Relaxed structures from a DFT study of C at the Σ5 (310)[001] symmetric tilt grain boundary in fcc Cu

They can include metastable forms and reference structures, such as a clean host or a free molecule. Learned potentials proposed many of the starting structures, and made any amorphous part.

A periodic cell (CCu160), relaxed in r2SCAN with the first 24 atoms held:
161
Lattice="7.1513 5.6536 0 -7.1513 5.6536 0 0 0 23.2678" pbc="T T T"
Cu 0.894 0.896 0
Cu -4.469 4.713 0
Cu -0.894 4.713 0
Cu 2.682 4.714 0
Cu -2.682 6.549 0
Cu 0.894 6.549 0
Cu 4.47 6.549 0
Cu -0.894 10.367 0
Cu -2.681 3.13 1.147
Cu 0.894 3.131 1.147
Cu -2.682 8.784 1.147
Cu 0.894 8.784 1.147
Cu -0.894 1.404 1.563
Cu -4.469 7.059 1.563
Cu -0.894 7.058 1.563
Cu 2.682 7.058 1.563
Cu -0.894 1.404 21.704
Cu -4.469 7.059 21.704
Cu -0.894 7.058 21.704
Cu 2.682 7.058 21.704
Cu -2.681 3.13 22.12
Cu 0.894 3.131 22.12
Cu -2.682 8.784 22.12
Cu 0.894 8.784 22.12
Cu -6.255 5.357 2.095
Cu -2.683 5.357 2.096
Cu 0.892 5.356 2.095
Cu 4.472 5.357 2.096
Cu -4.469 3.695 2.704
Cu -0.895 3.696 2.701
Cu 2.683 3.696 2.7
Cu -0.891 9.349 2.702
Cu 0.895 1.956 3.286
Cu -2.681 7.608 3.286
Cu 0.895 7.609 3.286
Cu 4.471 7.608 3.285
Cu -4.467 5.934 3.826
Cu -0.894 5.934 3.821
Cu 2.684 5.933 3.821
Cu 6.263 5.933 3.823
Cu -2.682 4.241 4.386
Cu 0.894 4.241 4.378
Cu 4.474 4.24 4.38
Cu 0.897 9.895 4.387
Cu -0.893 2.541 4.965
Cu 2.686 2.543 4.967
Cu -0.888 8.194 4.966
Cu 2.684 8.194 4.967
Cu 0.899 0.842 5.532
Cu -2.681 6.496 5.531
Cu 0.893 6.495 5.527
Cu 4.474 6.495 5.527
Cu -4.466 4.804 6.088
Cu -0.895 4.809 6.079
Cu 2.686 4.812 6.075
Cu -0.884 10.462 6.081
Cu 0.896 3.114 6.637
Cu -2.675 8.766 6.64
Cu -2.682 3.108 6.652
Cu 0.9 8.761 6.654
Cu -0.887 1.408 7.228
Cu -4.464 7.059 7.238
Cu -0.891 7.061 7.23
Cu 2.687 7.064 7.227
Cu -6.245 5.373 7.801
Cu -2.686 5.373 7.798
Cu 0.894 5.373 7.778
Cu 4.48 5.372 7.78
Cu -4.464 3.698 8.348
Cu -0.892 3.702 8.326
Cu 2.688 3.7 8.311
Cu -0.886 9.351 8.328
Cu 0.889 1.978 8.885
Cu -2.667 7.629 8.892
Cu 0.901 7.594 8.911
Cu 4.477 7.596 8.91
Cu -0.894 5.947 9.528
Cu 2.691 5.935 9.498
Cu 6.269 5.944 9.528
Cu -4.462 5.963 9.563
Cu -2.664 4.212 10.047
Cu 0.905 4.277 10.041
Cu 4.468 4.269 10.045
Cu 0.89 9.865 10.049
Cu -0.889 2.525 10.474
Cu 2.681 2.583 10.461
Cu 2.688 8.13 10.485
Cu -0.882 8.179 10.475
Cu 0.737 0.913 11.65
Cu -4.463 4.664 11.63
Cu -0.863 4.718 11.632
Cu 2.685 4.828 11.633
C -4.465 6.634 11.633
Cu -2.517 6.571 11.629
Cu 0.845 6.604 11.637
Cu 4.526 6.601 11.621
Cu -0.917 10.372 11.632
Cu -0.897 2.524 12.792
Cu 2.684 2.583 12.807
Cu 2.686 8.13 12.784
Cu -0.887 8.179 12.793
Cu -2.667 4.214 13.215
Cu 0.904 4.273 13.223
Cu 4.467 4.27 13.223
Cu 0.886 9.865 13.215
Cu -0.896 5.945 13.739
Cu 6.264 5.943 13.739
Cu -4.472 5.962 13.703
Cu 2.686 5.933 13.77
Cu 0.887 1.976 14.376
Cu -2.67 7.63 14.378
Cu 0.898 7.596 14.356
Cu 4.473 7.597 14.357
Cu -4.467 3.698 14.918
Cu -0.894 3.699 14.939
Cu -0.888 9.351 14.94
Cu 2.684 3.699 14.957
Cu -6.248 5.372 15.466
Cu -2.688 5.374 15.465
Cu 0.893 5.373 15.489
Cu 4.477 5.374 15.488
Cu -0.89 1.408 16.038
Cu -4.469 7.057 16.027
Cu -0.894 7.059 16.038
Cu 2.685 7.065 16.04
Cu -2.682 3.11 16.614
Cu 0.894 3.112 16.626
Cu -2.677 8.765 16.627
Cu 0.899 8.763 16.614
Cu -4.469 4.805 17.179
Cu -0.897 4.808 17.186
Cu 2.684 4.812 17.194
Cu -0.887 10.463 17.187
Cu 0.898 0.84 17.735
Cu -2.683 6.494 17.734
Cu 0.895 6.497 17.74
Cu 4.475 6.497 17.74
Cu -0.894 2.54 18.302
Cu 2.683 2.54 18.298
Cu -0.891 8.194 18.302
Cu 2.684 8.196 18.3
Cu -2.681 4.242 18.88
Cu 0.894 4.241 18.886
Cu 4.473 4.241 18.887
Cu 0.895 9.895 18.881
Cu -4.469 5.932 19.442
Cu -0.895 5.933 19.444
Cu 2.683 5.934 19.445
Cu 6.259 5.933 19.446
Cu 0.895 1.954 19.98
Cu -2.68 7.609 19.98
Cu 0.896 7.61 19.982
Cu 4.47 7.61 19.982
Cu -4.469 3.695 20.565
Cu -0.896 3.695 20.566
Cu 2.682 3.696 20.565
Cu -0.892 9.349 20.567
Cu -6.254 5.357 21.171
Cu -2.682 5.357 21.171
Cu 0.895 5.359 21.17
Cu 4.471 5.358 21.171

A periodic cell (CCu160), relaxed in r2SCAN with the first 24 atoms held:
161
Lattice="7.1513 5.6536 0 -7.1513 5.6536 0 0 0 23.2678" pbc="T T T"
Cu 0.894 0.896 0
Cu -4.469 4.713 0
Cu -0.894 4.713 0
Cu 2.682 4.714 0
Cu -2.682 6.549 0
Cu 0.894 6.549 0
Cu 4.47 6.549 0
Cu -0.894 10.367 0
Cu -2.681 3.13 1.147
Cu 0.894 3.131 1.147
Cu -2.682 8.784 1.147
Cu 0.894 8.784 1.147
Cu -0.894 1.404 1.563
Cu -4.469 7.059 1.563
Cu -0.894 7.058 1.563
Cu 2.682 7.058 1.563
Cu -0.894 1.404 21.704
Cu -4.469 7.059 21.704
Cu -0.894 7.058 21.704
Cu 2.682 7.058 21.704
Cu -2.681 3.13 22.12
Cu 0.894 3.131 22.12
Cu -2.682 8.784 22.12
Cu 0.894 8.784 22.12
Cu -6.257 5.358 2.099
Cu -2.684 5.358 2.096
Cu 0.893 5.359 2.097
Cu 4.472 5.357 2.096
Cu -4.469 3.696 2.703
Cu -0.894 3.7 2.699
Cu 2.682 3.699 2.7
Cu -0.892 9.35 2.701
Cu 0.895 1.959 3.288
Cu -2.683 7.61 3.285
Cu 0.894 7.608 3.289
Cu 4.472 7.61 3.285
Cu -4.47 5.933 3.826
Cu -0.896 5.935 3.823
Cu 2.686 5.935 3.825
Cu 6.26 5.933 3.826
Cu -2.682 4.241 4.384
Cu 0.896 4.248 4.379
Cu 4.475 4.241 4.383
Cu 0.894 9.892 4.39
Cu -0.893 2.548 4.962
Cu 2.687 2.548 4.962
Cu -0.893 8.195 4.967
Cu 2.685 8.194 4.967
Cu 0.896 0.843 5.534
Cu -2.682 6.497 5.53
Cu 0.895 6.498 5.536
Cu 4.474 6.498 5.53
Cu -4.471 4.802 6.086
Cu -0.894 4.816 6.081
Cu 2.689 4.816 6.082
Cu -0.888 10.456 6.088
Cu 0.897 3.126 6.63
Cu -2.679 3.112 6.652
Cu -2.68 8.765 6.652
Cu 0.896 8.753 6.66
Cu -0.894 1.41 7.22
Cu -4.463 7.063 7.219
Cu -0.899 7.069 7.234
Cu 2.695 7.068 7.235
Cu -6.254 5.357 7.797
Cu -2.689 5.375 7.789
Cu 0.898 5.38 7.802
Cu 4.484 5.373 7.789
Cu -4.465 3.685 8.34
Cu -0.886 3.707 8.321
Cu 2.683 3.706 8.322
Cu -0.889 9.337 8.341
Cu 0.899 1.954 8.832
Cu -2.714 7.618 8.933
Cu 0.899 7.606 8.941
Cu 4.51 7.615 8.932
Cu -4.472 5.937 9.52
Cu 6.27 5.936 9.521
Cu -0.908 5.961 9.499
Cu 2.704 5.958 9.497
Cu -2.665 4.242 10.05
Cu 4.462 4.243 10.051
Cu 0.898 4.298 10.085
Cu 0.899 9.887 10.089
Cu -0.826 2.534 10.474
Cu 2.621 2.537 10.474
Cu -0.918 8.168 10.486
Cu 2.714 8.166 10.482
Cu 0.901 0.87 11.608
C 0.901 2.919 11.635
Cu -4.44 4.738 11.63
Cu -0.928 4.854 11.631
Cu 2.726 4.86 11.633
Cu -2.723 6.621 11.643
Cu 4.518 6.627 11.628
Cu 0.896 6.682 11.632
Cu -0.915 10.398 11.633
Cu -0.816 2.533 12.791
Cu 2.62 2.536 12.791
Cu -0.915 8.169 12.785
Cu 2.712 8.165 12.782
Cu -2.663 4.236 13.21
Cu 4.463 4.242 13.214
Cu 0.9 4.301 13.18
Cu 0.899 9.887 13.174
Cu -4.47 5.936 13.742
Cu 6.27 5.935 13.746
Cu -0.907 5.958 13.767
Cu 2.705 5.958 13.77
Cu -2.713 7.617 14.331
Cu 0.9 7.605 14.328
Cu 4.513 7.615 14.328
Cu 0.9 1.957 14.438
Cu -4.465 3.685 14.923
Cu -0.885 3.705 14.943
Cu 2.683 3.706 14.945
Cu -0.888 9.338 14.926
Cu -6.251 5.357 15.466
Cu -2.687 5.373 15.473
Cu 0.898 5.381 15.464
Cu 4.485 5.373 15.477
Cu -0.894 1.409 16.045
Cu -4.46 7.063 16.045
Cu -0.899 7.068 16.031
Cu 2.697 7.07 16.031
Cu -2.677 3.112 16.614
Cu 0.896 3.125 16.638
Cu -2.678 8.765 16.614
Cu 0.899 8.755 16.607
Cu -4.469 4.803 17.179
Cu -0.894 4.815 17.183
Cu 2.687 4.816 17.185
Cu -0.887 10.458 17.179
Cu 0.897 0.844 17.732
Cu -2.68 6.497 17.735
Cu 0.898 6.498 17.729
Cu 4.474 6.498 17.735
Cu -0.894 2.547 18.305
Cu 2.685 2.545 18.304
Cu -0.891 8.196 18.299
Cu 2.685 8.196 18.301
Cu -2.682 4.242 18.884
Cu 0.896 4.248 18.886
Cu 4.474 4.243 18.883
Cu 0.897 9.894 18.878
Cu -4.469 5.933 19.44
Cu -0.893 5.934 19.442
Cu 2.686 5.935 19.443
Cu 6.26 5.933 19.441
Cu 0.895 1.958 19.978
Cu -2.68 7.61 19.98
Cu 0.897 7.61 19.978
Cu 4.471 7.61 19.981
Cu -4.471 3.698 20.567
Cu -0.894 3.698 20.568
Cu 2.683 3.699 20.567
Cu -0.892 9.35 20.566
Cu -6.257 5.358 21.168
Cu -2.682 5.358 21.17
Cu 0.896 5.36 21.169
Cu 4.473 5.358 21.17

A periodic cell (CCu160), relaxed in r2SCAN with the first 24 atoms held:
161
Lattice="7.1513 5.6536 0 -7.1513 5.6536 0 0 0 23.2678" pbc="T T T"
Cu 0.894 0.896 0
Cu -4.469 4.713 0
Cu -0.894 4.713 0
Cu 2.682 4.714 0
Cu -2.682 6.549 0
Cu 0.894 6.549 0
Cu 4.47 6.549 0
Cu -0.894 10.367 0
Cu -2.681 3.13 1.147
Cu 0.894 3.131 1.147
Cu -2.682 8.784 1.147
Cu 0.894 8.784 1.147
Cu -0.894 1.404 1.563
Cu -4.469 7.059 1.563
Cu -0.894 7.058 1.563
Cu 2.682 7.058 1.563
Cu -0.894 1.404 21.704
Cu -4.469 7.059 21.704
Cu -0.894 7.058 21.704
Cu 2.682 7.058 21.704
Cu -2.681 3.13 22.12
Cu 0.894 3.131 22.12
Cu -2.682 8.784 22.12
Cu 0.894 8.784 22.12
Cu -6.256 5.354 2.096
Cu -2.682 5.352 2.092
Cu 0.895 5.353 2.094
Cu 4.472 5.353 2.094
Cu -4.47 3.688 2.703
Cu -0.895 3.689 2.697
Cu 2.684 3.688 2.699
Cu -0.893 9.342 2.703
Cu 0.895 1.946 3.283
Cu -2.679 7.597 3.283
Cu 0.893 7.597 3.286
Cu 4.468 7.598 3.283
Cu -4.467 5.919 3.818
Cu -0.893 5.918 3.819
Cu 2.682 5.917 3.819
Cu 6.258 5.92 3.819
Cu -2.681 4.225 4.378
Cu 0.895 4.225 4.376
Cu 4.472 4.224 4.379
Cu 0.895 9.878 4.383
Cu -0.892 2.528 4.953
Cu 2.685 2.525 4.954
Cu -0.888 8.174 4.964
Cu 2.678 8.175 4.962
Cu 0.896 0.823 5.52
Cu -2.677 6.472 5.521
Cu 0.895 6.47 5.528
Cu 4.468 6.473 5.52
Cu -4.467 4.784 6.077
Cu -0.888 4.78 6.076
Cu 2.682 4.778 6.077
Cu -0.893 10.436 6.079
Cu -2.681 3.084 6.636
Cu 0.897 3.086 6.642
Cu -2.68 8.733 6.636
Cu 0.895 8.73 6.655
Cu -0.902 1.394 7.197
Cu -4.455 7.046 7.2
Cu -0.889 7.022 7.225
Cu 2.684 7.024 7.222
Cu -6.255 5.335 7.757
Cu -2.67 5.337 7.783
Cu 0.9 5.329 7.79
Cu 4.461 5.331 7.781
Cu -4.445 3.634 8.315
Cu -0.893 3.667 8.34
Cu 2.688 3.662 8.341
Cu -0.912 9.284 8.316
Cu 0.894 1.947 8.885
Cu 0.899 7.53 8.927
Cu -2.686 7.587 8.91
Cu 4.479 7.585 8.904
Cu -4.417 5.906 9.459
Cu -0.926 5.918 9.519
Cu 2.722 5.913 9.513
Cu 6.203 5.902 9.455
Cu 0.899 9.762 9.987
Cu -2.685 4.204 10.095
Cu 4.479 4.201 10.101
Cu 0.896 4.264 10.057
C -6.26 6.064 10.189
Cu -0.885 2.486 10.505
Cu 2.672 2.491 10.508
Cu -0.905 8.136 10.491
Cu 2.702 8.129 10.489
Cu -4.54 4.808 11.618
Cu -0.886 4.757 11.627
Cu 2.678 4.762 11.627
Cu 0.891 6.605 11.642
Cu -0.806 10.473 11.617
Cu -2.655 6.603 11.692
Cu 4.454 6.599 11.696
Cu 0.903 1.078 12
Cu -0.949 2.584 12.818
Cu 2.752 2.59 12.82
Cu -0.867 8.226 12.785
Cu 2.666 8.222 12.784
Cu -2.716 4.302 13.175
Cu 0.898 4.26 13.202
Cu 4.517 4.306 13.172
Cu 0.901 9.928 13.283
Cu -0.887 5.974 13.723
Cu 2.684 5.973 13.725
Cu -4.453 5.994 13.764
Cu 6.253 5.993 13.767
Cu 0.899 2.014 14.366
Cu -2.648 7.646 14.362
Cu 0.9 7.629 14.355
Cu 4.447 7.644 14.36
Cu -4.462 3.727 14.946
Cu -0.908 3.737 14.944
Cu 2.706 3.74 14.945
Cu -0.892 9.382 14.947
Cu -6.253 5.419 15.492
Cu -2.676 5.403 15.471
Cu 0.898 5.389 15.464
Cu 4.473 5.403 15.472
Cu -0.899 1.447 16.045
Cu -4.457 7.102 16.045
Cu -0.882 7.084 16.036
Cu 2.678 7.083 16.036
Cu -2.685 3.135 16.622
Cu 0.898 3.138 16.617
Cu -2.673 8.79 16.623
Cu 0.898 8.792 16.617
Cu -4.465 4.837 17.185
Cu -0.891 4.831 17.188
Cu 2.685 4.832 17.189
Cu -0.892 10.492 17.185
Cu 0.897 0.869 17.738
Cu -2.674 6.517 17.736
Cu 0.897 6.513 17.733
Cu 4.467 6.516 17.737
Cu -0.894 2.562 18.306
Cu 2.687 2.564 18.306
Cu -0.889 8.216 18.303
Cu 2.681 8.215 18.303
Cu -2.682 4.259 18.886
Cu 0.897 4.257 18.885
Cu 4.473 4.258 18.886
Cu 0.896 9.913 18.884
Cu -4.468 5.947 19.444
Cu -0.891 5.946 19.446
Cu 2.682 5.947 19.447
Cu 6.258 5.947 19.445
Cu 0.896 1.968 19.979
Cu -2.679 7.62 19.98
Cu 0.895 7.619 19.98
Cu 4.469 7.62 19.98
Cu -4.471 3.705 20.569
Cu -0.894 3.706 20.569
Cu 2.683 3.706 20.57
Cu -0.893 9.359 20.57
Cu -6.257 5.363 21.171
Cu -2.681 5.362 21.171
Cu 0.896 5.362 21.171
Cu 4.471 5.362 21.172

A periodic cell (CCu160), relaxed in r2SCAN with the first 24 atoms held:
161
Lattice="7.1513 5.6536 0 -7.1513 5.6536 0 0 0 23.2678" pbc="T T T"
Cu 0.894 0.896 0
Cu -4.469 4.713 0
Cu -0.894 4.713 0
Cu 2.682 4.714 0
Cu -2.682 6.549 0
Cu 0.894 6.549 0
Cu 4.47 6.549 0
Cu -0.894 10.367 0
Cu -2.681 3.13 1.147
Cu 0.894 3.131 1.147
Cu -2.682 8.784 1.147
Cu 0.894 8.784 1.147
Cu -0.894 1.404 1.563
Cu -4.469 7.059 1.563
Cu -0.894 7.058 1.563
Cu 2.682 7.058 1.563
Cu -0.894 1.404 21.704
Cu -4.469 7.059 21.704
Cu -0.894 7.058 21.704
Cu 2.682 7.058 21.704
Cu -2.681 3.13 22.12
Cu 0.894 3.131 22.12
Cu -2.682 8.784 22.12
Cu 0.894 8.784 22.12
Cu -6.255 5.352 2.09
Cu -2.683 5.352 2.091
Cu 0.894 5.35 2.088
Cu 4.472 5.35 2.086
Cu -4.468 3.686 2.697
Cu -0.894 3.686 2.695
Cu 2.683 3.684 2.699
Cu -0.89 9.341 2.693
Cu 0.895 1.942 3.282
Cu -2.682 7.595 3.282
Cu 0.895 7.592 3.276
Cu 4.47 7.591 3.277
Cu -4.469 5.913 3.819
Cu -0.893 5.912 3.812
Cu 2.684 5.913 3.807
Cu 6.26 5.912 3.812
Cu -2.68 4.215 4.372
Cu 0.892 4.219 4.367
Cu 4.475 4.22 4.364
Cu 0.895 9.869 4.371
Cu -0.895 2.512 4.948
Cu -0.888 8.167 4.944
Cu 2.684 8.166 4.949
Cu 2.683 2.514 4.954
Cu 0.892 0.804 5.514
Cu -2.677 6.458 5.513
Cu 0.896 6.465 5.511
Cu 4.471 6.464 5.512
Cu -4.465 4.762 6.068
Cu -0.889 4.77 6.066
Cu 2.684 4.773 6.052
Cu -0.892 10.425 6.066
Cu -2.676 3.069 6.63
Cu 0.884 3.064 6.62
Cu -2.666 8.72 6.615
Cu 0.895 8.725 6.628
Cu -0.893 1.368 7.213
Cu -4.465 7.006 7.195
Cu -0.888 7.026 7.211
Cu 2.685 7.025 7.201
Cu -6.258 5.316 7.768
Cu -2.67 5.316 7.769
Cu 0.879 5.339 7.764
Cu 4.487 5.338 7.764
Cu 2.687 3.608 8.242
Cu -4.463 3.629 8.314
Cu -0.898 3.645 8.324
Cu -0.882 9.305 8.32
Cu 0.882 1.886 8.897
Cu -2.658 7.542 8.892
Cu 0.895 7.594 8.895
Cu 4.472 7.585 8.9
Cu -4.462 5.834 9.445
Cu -0.9 5.919 9.512
Cu 6.275 5.92 9.508
Cu 2.676 5.989 9.493
C 2.688 4.144 10.079
Cu -2.662 4.215 10.061
Cu 0.793 4.197 10.092
Cu 4.58 4.208 10.08
Cu 0.882 9.877 10.064
Cu 2.69 2.291 10.516
Cu -0.923 2.471 10.5
Cu -0.859 8.13 10.498
Cu 2.682 8.185 10.494
Cu -4.465 4.804 11.616
Cu 0.879 0.95 11.731
Cu -0.915 4.782 11.657
Cu -2.654 6.598 11.733
Cu -0.867 10.445 11.656
Cu 2.687 4.936 11.772
Cu 0.845 6.67 11.766
Cu 4.522 6.679 11.777
Cu -0.865 2.581 12.805
Cu 2.687 2.597 12.812
Cu -0.907 8.237 12.803
Cu 2.683 8.213 12.795
Cu -2.693 4.275 13.221
Cu 0.915 9.934 13.22
Cu 0.885 4.314 13.259
Cu 4.489 4.316 13.261
Cu -4.465 5.997 13.733
Cu -0.91 5.993 13.754
Cu 2.685 6.018 13.848
Cu 6.282 5.994 13.757
Cu 0.907 2.001 14.368
Cu -2.683 7.655 14.367
Cu 0.888 7.652 14.366
Cu 4.485 7.651 14.364
Cu -4.466 3.728 14.945
Cu -0.895 3.735 14.953
Cu 2.686 3.743 14.955
Cu -0.885 9.389 14.953
Cu -6.244 5.408 15.48
Cu -2.686 5.407 15.479
Cu 0.883 5.415 15.507
Cu 4.488 5.417 15.507
Cu -0.882 1.444 16.049
Cu -4.465 7.098 16.044
Cu -0.898 7.097 16.048
Cu 2.685 7.112 16.075
Cu -2.676 3.138 16.628
Cu 0.898 3.141 16.628
Cu -2.679 8.795 16.629
Cu 0.895 8.792 16.628
Cu -4.467 4.834 17.19
Cu -0.9 4.836 17.195
Cu 2.684 4.841 17.192
Cu -0.884 10.49 17.195
Cu 0.9 0.867 17.742
Cu -2.681 6.52 17.742
Cu 0.891 6.522 17.751
Cu 4.478 6.523 17.751
Cu -0.889 2.565 18.313
Cu 2.684 2.567 18.308
Cu -0.895 8.219 18.311
Cu 2.684 8.223 18.321
Cu -2.681 4.26 18.891
Cu 0.894 4.262 18.89
Cu 4.472 4.261 18.891
Cu 0.897 9.914 18.892
Cu -4.468 5.948 19.448
Cu 2.683 5.949 19.449
Cu -0.896 5.947 19.451
Cu 6.261 5.948 19.451
Cu 0.897 1.968 19.984
Cu -2.682 7.622 19.984
Cu 0.894 7.622 19.986
Cu 4.473 7.622 19.986
Cu -4.469 3.709 20.576
Cu -0.894 3.708 20.574
Cu 2.681 3.707 20.571
Cu -0.894 9.363 20.573
Cu -6.255 5.363 21.174
Cu -2.681 5.363 21.174
Cu 0.895 5.362 21.174
Cu 4.47 5.363 21.174

A periodic cell (CCu160), relaxed in r2SCAN with the first 24 atoms held:
161
Lattice="7.1513 5.6536 0 -7.1513 5.6536 0 0 0 23.2678" pbc="T T T"
Cu 0.894 0.896 0
Cu -4.469 4.713 0
Cu -0.894 4.713 0
Cu 2.682 4.714 0
Cu -2.682 6.549 0
Cu 0.894 6.549 0
Cu 4.47 6.549 0
Cu -0.894 10.367 0
Cu -2.681 3.13 1.147
Cu 0.894 3.131 1.147
Cu -2.682 8.784 1.147
Cu 0.894 8.784 1.147
Cu -0.894 1.404 1.563
Cu -4.469 7.059 1.563
Cu -0.894 7.058 1.563
Cu 2.682 7.058 1.563
Cu -0.894 1.404 21.704
Cu -4.469 7.059 21.704
Cu -0.894 7.058 21.704
Cu 2.682 7.058 21.704
Cu -2.681 3.13 22.12
Cu 0.894 3.131 22.12
Cu -2.682 8.784 22.12
Cu 0.894 8.784 22.12
Cu -6.257 5.356 2.092
Cu -2.681 5.357 2.094
Cu 0.895 5.357 2.094
Cu 4.471 5.356 2.092
Cu -4.468 3.694 2.699
Cu -0.893 3.696 2.698
Cu 2.683 3.697 2.698
Cu -0.894 9.348 2.696
Cu 0.895 1.952 3.284
Cu -2.683 7.607 3.283
Cu 0.894 7.608 3.279
Cu 4.473 7.607 3.283
Cu -4.469 5.929 3.821
Cu -0.893 5.931 3.818
Cu 2.686 5.931 3.816
Cu 6.26 5.93 3.819
Cu -2.68 4.239 4.378
Cu 0.896 4.238 4.379
Cu 4.473 4.239 4.377
Cu 0.894 9.891 4.377
Cu -0.889 2.54 4.961
Cu 2.682 2.541 4.96
Cu -0.893 8.193 4.957
Cu 2.687 8.192 4.959
Cu 0.894 0.834 5.527
Cu -2.68 6.493 5.524
Cu 0.897 6.493 5.51
Cu 4.472 6.492 5.524
Cu -4.468 4.799 6.076
Cu -0.89 4.807 6.074
Cu 2.685 4.808 6.071
Cu -0.889 10.454 6.076
Cu -2.678 3.103 6.638
Cu 0.897 3.104 6.644
Cu -2.68 8.759 6.636
Cu 0.897 8.755 6.636
Cu -0.884 1.396 7.216
Cu -4.473 7.05 7.215
Cu -0.88 7.066 7.218
Cu 2.677 7.063 7.222
Cu -6.253 5.347 7.793
Cu -2.677 5.366 7.772
Cu 0.898 5.378 7.769
Cu 4.473 5.368 7.773
Cu -4.466 3.692 8.323
Cu -0.89 3.681 8.313
Cu 2.687 3.684 8.31
Cu -0.888 9.347 8.323
Cu 0.899 1.924 8.901
Cu -2.688 7.598 8.88
Cu 0.899 7.639 8.924
Cu 4.483 7.597 8.885
Cu -4.475 5.932 9.513
Cu 6.274 5.933 9.514
Cu -0.896 5.964 9.489
Cu 2.69 5.963 9.495
Cu 0.9 4.162 9.982
Cu -2.665 4.264 10.02
Cu 4.462 4.266 10.018
Cu 0.898 9.872 10.111
Cu -0.918 2.495 10.477
Cu 2.717 2.495 10.473
Cu -0.972 8.206 10.471
Cu 2.767 8.209 10.474
Cu 0.896 0.917 11.626
Cu -4.417 4.773 11.631
Cu -0.946 4.768 11.629
Cu 2.745 4.764 11.63
C 0.9 5.185 11.611
Cu -2.703 6.61 11.635
Cu 4.497 6.612 11.637
Cu -0.937 10.426 11.631
Cu 0.899 7.072 11.66
Cu -0.92 2.503 12.791
Cu 2.714 2.502 12.788
Cu -0.976 8.221 12.8
Cu 2.778 8.22 12.803
Cu -2.662 4.275 13.245
Cu 4.461 4.275 13.246
Cu 0.899 9.873 13.15
Cu 0.896 4.184 13.271
Cu -4.48 5.937 13.749
Cu 6.275 5.937 13.749
Cu -0.892 5.973 13.767
Cu 2.692 5.973 13.77
Cu 0.901 7.647 14.345
Cu 0.899 1.935 14.36
Cu -2.69 7.604 14.382
Cu 4.489 7.605 14.386
Cu -4.465 3.703 14.948
Cu 2.682 3.692 14.948
Cu -0.889 9.355 14.948
Cu -0.887 3.693 14.952
Cu -6.253 5.354 15.47
Cu -2.676 5.373 15.492
Cu 0.897 5.388 15.494
Cu 4.473 5.373 15.492
Cu -0.881 1.403 16.049
Cu -4.474 7.057 16.047
Cu -0.882 7.069 16.043
Cu 2.678 7.07 16.045
Cu -2.675 3.111 16.629
Cu 0.898 3.112 16.621
Cu -2.681 8.764 16.627
Cu 0.897 8.762 16.631
Cu -4.47 4.808 17.192
Cu -0.889 4.812 17.194
Cu 2.682 4.812 17.192
Cu -0.889 10.46 17.191
Cu 0.898 0.841 17.739
Cu -2.68 6.497 17.741
Cu 4.473 6.498 17.74
Cu 0.897 6.498 17.753
Cu -0.89 2.546 18.306
Cu 2.682 2.545 18.306
Cu -0.893 8.195 18.305
Cu 2.686 8.197 18.307
Cu -2.681 4.244 18.889
Cu 0.897 4.241 18.888
Cu 4.472 4.242 18.887
Cu 0.897 9.897 18.89
Cu -4.469 5.934 19.448
Cu -0.894 5.933 19.45
Cu 2.685 5.933 19.449
Cu 6.26 5.934 19.446
Cu 0.896 1.955 19.984
Cu -2.683 7.609 19.982
Cu 0.896 7.612 19.986
Cu 4.473 7.61 19.983
Cu -4.469 3.697 20.57
Cu -0.893 3.698 20.57
Cu 2.682 3.699 20.57
Cu -0.894 9.351 20.568
Cu -6.256 5.358 21.174
Cu -2.682 5.358 21.174
Cu 0.895 5.358 21.172
Cu 4.472 5.358 21.173
